Relaxed crystal structures

MgTi2N3 (C2/m), relaxed in r2SCAN:
{"group": "C2/m", "cell": {"a": 5.197, "b": 8.992, "c": 5.22, "beta": 109.41}, "sites": [["Ti", "2a", 0, 0, 0], ["Ti", "2d", 0, 0.5, 0.5], ["Mg", "4g", 0, 0.3336, 0], ["Ti", "4h", 0, 0.1685, 0.5], ["N", "4i", 0.2399, 0, 0.7406], ["N", "8j", 0.251, 0.3368, 0.7425]]}

Mg3Ti4N7 (R3), relaxed in r2SCAN:
{"group": "R3", "cell": {"a": 7.959, "c": 7.38}, "sites": [["Ti", "3a", 0, 0, 0], ["Ti", "9b", 0.5729, 0.8609, 0.007], ["Mg", "9b", 0.4307, 0.1422, 0.0036], ["N", "3a", 0, 0, 0.4869], ["N", "9b", 0.4343, 0.1547, 0.5025], ["N", "9b", 0.5727, 0.8636, 0.5074]]}

Ca2Ti3N5 (R-3m), relaxed in r2SCAN:
{"group": "R-3m", "cell": {"a": 3.09, "c": 40.076}, "sites": [["Ti", "3a", 0, 0, 0], ["Ti", "6c", 0, 0, 0.1976], ["Ca", "6c", 0, 0, 0.4012], ["N", "6c", 0, 0, 0.3052], ["N", "6c", 0, 0, 0.1087], ["N", "3b", 0, 0, 0.5]]}

Mg4Ti5N9 (C2/m), relaxed in r2SCAN:
{"group": "C2/m", "cell": {"a": 10.076, "b": 3.004, "c": 12.769, "beta": 115.53}, "sites": [["Ti", "2a", 0, 0, 0], ["Ti", "4i", 0.3358, 0, 0.4451], ["Ti", "4i", 0.3334, 0, 0.7785], ["Mg", "4i", -0.0017, 0, 0.3303], ["Mg", "4i", 0.3331, 0, 0.1107], ["N", "2c", 0, 0, 0.5], ["N", "4i", 0.0082, 0, 0.1657], ["N", "4i", 0.3241, 0, 0.2801], ["N", "4i", 0.3258, 0, 0.6078], ["N", "4i", 0.3416, 0, 0.9423]]}

Li2Ti5N7 (C2/m), relaxed in r2SCAN:
{"group": "C2/m", "cell": {"a": 9.908, "b": 2.973, "c": 8.84, "beta": 94.51}, "sites": [["Ti", "2a", 0, 0, 0], ["Ti", "4i", 0.2808, 0, 0.1519], ["Ti", "4i", 0.8615, 0, 0.4329], ["Li", "4i", 0.5684, 0, 0.2848], ["N", "2d", 0.5, 0, 0.5], ["N", "4i", 0.9152, 0, 0.2074], ["N", "4i", 0.2258, 0, 0.3638], ["N", "4i", 0.6415, 0, 0.0681]]}

Sc3Ti4N8 (R-3m), relaxed in r2SCAN:
{"group": "R-3m", "cell": {"a": 6.046, "c": 15.228}, "sites": [["Sc", "9e", 0.5, 0, 0], ["Ti", "3b", 0, 0, 0.5], ["Ti", "9d", 0.5, 0, 0.5], ["N", "6c", 0, 0, 0.2455], ["N", "18h", 0.4967, 0.5033, 0.2413]]}

Ca4Ti5N9 (C2/m), relaxed in r2SCAN:
{"group": "C2/m", "cell": {"a": 11.18, "b": 3.082, "c": 14.289, "beta": 120.38}, "sites": [["Ti", "2a", 0, 0, 0], ["Ti", "4i", 0.3469, 0, 0.4108], ["Ti", "4i", 0.3288, 0, 0.7926], ["Ca", "4i", 1.0366, 0, 0.3394], ["Ca", "4i", 0.342, 0, 0.1103], ["N", "2c", 0, 0, 0.5], ["N", "4i", 0.0316, 0, 0.161], ["N", "4i", 0.3373, 0, 0.2761], ["N", "4i", 0.2872, 0, 0.627], ["N", "4i", 0.3485, 0, 0.9422]]}
